Relaxed structures: Fm-3m CdO(100) on R-3c Al2O3(0001)

5 cells of CdO(100) on 3 of Al2O3(0001), with [001] along [1-210]; the film is strained by +4.9% and +0.9% in the plane and −2.3% along its normal. The learned potential PET-MAD placed the film on the substrate, for up to three pairs of terminations. DFT then relaxed up to 6 Å on each side of the interface, with the rest of the substrate held and the rest of the film rigid, and the same atoms of each slab alone.

The interface (48 Al, 50 Cd and 122 O atoms), relaxed in r2SCAN+rVV10:
220
Lattice="4.7491 0 0 -2.3745 12.3384 0 0 0 51.84" pbc="T T F"
Al 0.001 2.742 6.642
Al 2.375 6.855 6.642
Al 0.001 10.968 6.642
O 3.249 0.062 6.835
O 0.804 1.268 6.835
O 3.071 2.781 6.834
O 0.875 4.175 6.835
O 3.178 5.381 6.835
O 0.697 6.894 6.834
O -1.5 8.288 6.835
O 0.804 9.494 6.835
O -1.678 11.007 6.834
Al 2.375 1.37 7.717
Al 0 5.483 7.717
Al 2.375 9.595 7.717
Al 0 0 7.981
Al 2.375 4.112 7.981
Al 0 8.225 7.981
O 1.637 0.089 8.982
O 3.853 1.371 8.983
O 1.634 2.649 8.981
O -0.737 4.202 8.982
O 1.478 5.484 8.983
O -0.74 6.762 8.981
O 1.637 8.314 8.982
O -0.896 9.596 8.983
O 1.634 10.875 8.981
Al 0 2.741 9.856
Al 2.375 6.854 9.856
Al 0 10.967 9.856
Al 2.374 1.371 10.313
Al 0 5.484 10.313
Al 2.374 9.597 10.313
O 0.727 1.482 11.159
O 3.295 2.742 11.159
O 0.727 4.001 11.159
O 3.102 5.595 11.159
O 0.92 6.855 11.159
O 3.102 8.114 11.159
O 0.727 9.708 11.159
O -1.454 10.967 11.159
O 0.727 12.227 11.159
Al 0 0 11.997
Al 2.375 4.113 11.997
Al 0 8.226 11.997
Al 0 2.742 12.479
Al 2.374 6.855 12.479
Al 0 10.967 12.479
O 1.454 0 13.318
O 4.022 1.26 13.318
O 1.647 2.853 13.318
O 3.829 4.113 13.318
O 1.647 5.372 13.318
O -0.727 6.966 13.318
O 1.454 8.226 13.318
O -0.727 9.485 13.318
O 1.647 11.079 13.318
Al 2.374 1.371 14.156
Al 0 5.484 14.156
Al 2.374 9.597 14.156
Al 0 0 14.638
Al 2.375 4.113 14.638
Al 0 8.226 14.638
O 3.102 0.111 15.476
O 0.92 1.371 15.476
O 3.102 2.631 15.476
O 0.727 4.224 15.476
O 3.295 5.484 15.476
O 0.727 6.743 15.476
O 3.102 8.337 15.476
O 0.92 9.597 15.476
O -1.647 10.856 15.476
Al 0 2.742 16.314
Al 2.374 6.855 16.314
Al 0 10.967 16.314
Al 2.374 1.371 16.797
Al 0 5.484 16.797
Al 2.374 9.597 16.797
O 4.022 1.482 17.635
O 1.454 2.742 17.635
O -0.727 4.001 17.635
O 1.647 5.595 17.635
O -0.92 6.855 17.635
O 1.647 8.114 17.635
O -0.727 9.708 17.635
O 1.454 10.967 17.635
O -0.727 12.227 17.635
Al 0.021 0.032 18.525
Al 2.369 4.113 18.467
Al -0.019 8.195 18.51
Al 0.016 10.963 18.832
Al -0.011 2.75 18.974
Al 2.369 6.857 18.973
O 0.727 1.266 19.817
O 3.08 2.82 19.804
O 0.896 4.119 19.779
O 3.114 5.39 19.774
O 0.718 6.986 19.812
O -1.461 8.231 19.822
O 0.742 9.59 19.894
O -1.513 11.046 19.873
O 0.887 12.283 19.872
Al -0.021 5.474 20.784
Al 2.384 1.439 20.909
Al 2.413 9.545 20.912
Al 2.351 4.132 21.032
Al 0.03 0.061 21.177
Al 0.016 8.178 21.171
Al 0.025 10.967 21.365
O 1.637 0.088 21.945
O 3.901 4.249 21.895
O 1.457 5.413 21.884
O 1.67 10.933 21.921
O 3.94 1.409 22.001
O 1.668 2.761 22.027
O -0.705 6.788 22.032
O 1.631 8.242 22.004
O -0.823 9.564 21.961
Al -0.011 2.892 22.52
Al 2.365 6.719 22.516
O -0.062 3.071 24.281
O 2.311 6.531 24.275
Cd 2.326 3.097 24.442
Cd -0.046 6.461 24.409
Cd 2.297 8.831 24.477
Cd -0.074 10.966 24.5
Cd -0.085 0.799 24.575
O 2.295 0.889 24.712
O -0.073 8.695 24.671
O 2.317 10.982 24.737
O 2.31 3.705 26.624
O -0.064 5.915 26.616
Cd -0.063 3.565 26.736
Cd 2.313 6.056 26.72
O 2.305 8.398 26.85
Cd 2.302 1.021 26.885
O -0.073 1.229 26.869
Cd -0.07 8.548 26.857
Cd 2.308 10.929 26.908
O -0.064 10.956 26.888
Cd -0.067 1.096 29.099
O 2.307 1.096 29.099
O -0.067 3.563 29.099
Cd 2.307 3.563 29.099
Cd -0.067 6.031 29.099
O 2.307 6.031 29.099
O -0.067 8.499 29.099
Cd 2.307 8.499 29.099
Cd -0.067 10.967 29.099
O 2.307 10.967 29.099
O -0.067 1.096 31.396
Cd 2.307 1.096 31.396
Cd -0.067 3.563 31.396
O 2.307 3.563 31.396
O -0.067 6.031 31.396
Cd 2.307 6.031 31.396
Cd -0.067 8.499 31.396
O 2.307 8.499 31.396
O -0.067 10.967 31.396
Cd 2.307 10.967 31.396
Cd -0.067 1.096 33.694
O 2.307 1.096 33.694
O -0.067 3.563 33.694
Cd 2.307 3.563 33.694
Cd -0.067 6.031 33.694
O 2.307 6.031 33.694
O -0.067 8.499 33.694
Cd 2.307 8.499 33.694
Cd -0.067 10.967 33.694
O 2.307 10.967 33.694
O -0.067 1.096 35.992
Cd 2.307 1.096 35.992
Cd -0.067 3.563 35.992
O 2.307 3.563 35.992
O -0.067 6.031 35.992
Cd 2.307 6.031 35.992
Cd -0.067 8.499 35.992
O 2.307 8.499 35.992
O -0.067 10.967 35.992
Cd 2.307 10.967 35.992
Cd -0.067 1.096 38.289
O 2.307 1.096 38.289
O -0.067 3.563 38.289
Cd 2.307 3.563 38.289
Cd -0.067 6.031 38.289
O 2.307 6.031 38.289
O -0.067 8.499 38.289
Cd 2.307 8.499 38.289
Cd -0.067 10.967 38.289
O 2.307 10.967 38.289
O -0.067 1.096 40.587
Cd 2.307 1.096 40.587
Cd -0.067 3.563 40.587
O 2.307 3.563 40.587
O -0.067 6.031 40.587
Cd 2.307 6.031 40.587
Cd -0.067 8.499 40.587
O 2.307 8.499 40.587
O -0.067 10.967 40.587
Cd 2.307 10.967 40.587
Cd -0.067 1.095 42.87
O 2.307 1.096 42.861
O -0.067 3.563 42.861
Cd 2.308 3.563 42.87
Cd -0.067 6.031 42.87
O 2.307 6.031 42.861
O -0.067 8.499 42.861
Cd 2.308 8.498 42.87
Cd -0.067 10.966 42.87
O 2.307 10.967 42.861
Cd 2.31 1.098 45.136
Cd -0.065 3.565 45.136
Cd 2.31 6.033 45.136
Cd -0.065 8.501 45.136
Cd 2.31 10.969 45.136
O -0.068 1.095 45.155
O 2.307 3.562 45.155
O -0.068 6.03 45.155
O 2.307 8.498 45.155
O -0.068 10.966 45.155

The strained slab of Fm-3m CdO(100) alone (50 Cd and 50 O atoms), relaxed in r2SCAN+rVV10:
100
Lattice="4.7491 0 0 -2.3745 12.3384 0 0 0 34.56" pbc="T T F"
Cd -0.065 1.09 6.986
O 2.307 1.09 6.967
O -0.068 3.558 6.967
Cd 2.31 3.557 6.986
Cd -0.065 6.025 6.986
O 2.307 6.026 6.967
O -0.068 8.493 6.967
Cd 2.31 8.493 6.986
Cd -0.065 10.96 6.986
O 2.307 10.961 6.967
O -0.068 1.091 9.264
Cd 2.307 1.088 9.252
Cd -0.067 3.555 9.252
O 2.307 3.559 9.264
O -0.068 6.027 9.264
Cd 2.307 6.023 9.252
Cd -0.067 8.491 9.252
O 2.307 8.494 9.264
O -0.068 10.962 9.264
Cd 2.307 10.958 9.252
Cd -0.067 1.09 11.536
O 2.307 1.09 11.536
O -0.067 3.558 11.536
Cd 2.307 3.558 11.536
Cd -0.067 6.026 11.536
O 2.307 6.026 11.536
O -0.067 8.493 11.536
Cd 2.307 8.493 11.536
Cd -0.067 10.961 11.536
O 2.307 10.961 11.536
O -0.067 1.09 13.834
Cd 2.307 1.09 13.834
Cd -0.067 3.558 13.834
O 2.307 3.558 13.834
O -0.067 6.026 13.834
Cd 2.307 6.026 13.834
Cd -0.067 8.493 13.834
O 2.307 8.493 13.834
O -0.067 10.961 13.834
Cd 2.307 10.961 13.834
Cd -0.067 1.09 16.131
O 2.307 1.09 16.131
O -0.067 3.558 16.131
Cd 2.307 3.558 16.131
Cd -0.067 6.026 16.131
O 2.307 6.026 16.131
O -0.067 8.493 16.131
Cd 2.307 8.493 16.131
Cd -0.067 10.961 16.131
O 2.307 10.961 16.131
O -0.067 1.09 18.429
Cd 2.307 1.09 18.429
Cd -0.067 3.558 18.429
O 2.307 3.558 18.429
O -0.067 6.026 18.429
Cd 2.307 6.026 18.429
Cd -0.067 8.493 18.429
O 2.307 8.493 18.429
O -0.067 10.961 18.429
Cd 2.307 10.961 18.429
Cd -0.067 1.09 20.727
O 2.307 1.09 20.727
O -0.067 3.558 20.727
Cd 2.307 3.558 20.727
Cd -0.067 6.026 20.727
O 2.307 6.026 20.727
O -0.067 8.493 20.727
Cd 2.307 8.493 20.727
Cd -0.067 10.961 20.727
O 2.307 10.961 20.727
O -0.067 1.09 23.024
Cd 2.307 1.09 23.024
Cd -0.067 3.558 23.024
O 2.307 3.558 23.024
O -0.067 6.026 23.024
Cd 2.307 6.026 23.024
Cd -0.067 8.493 23.024
O 2.307 8.493 23.024
O -0.067 10.961 23.024
Cd 2.307 10.961 23.024
Cd -0.067 1.09 25.307
O 2.307 1.09 25.299
O -0.068 3.558 25.299
Cd 2.307 3.557 25.307
Cd -0.067 6.025 25.307
O 2.307 6.026 25.299
O -0.068 8.493 25.299
Cd 2.307 8.493 25.307
Cd -0.067 10.96 25.307
O 2.307 10.961 25.299
O -0.068 1.089 27.593
Cd 2.31 1.092 27.573
Cd -0.065 3.56 27.573
O 2.306 3.557 27.593
O -0.068 6.024 27.593
Cd 2.31 6.027 27.573
Cd -0.065 8.495 27.573
O 2.306 8.492 27.593
O -0.068 10.96 27.593
Cd 2.31 10.963 27.573
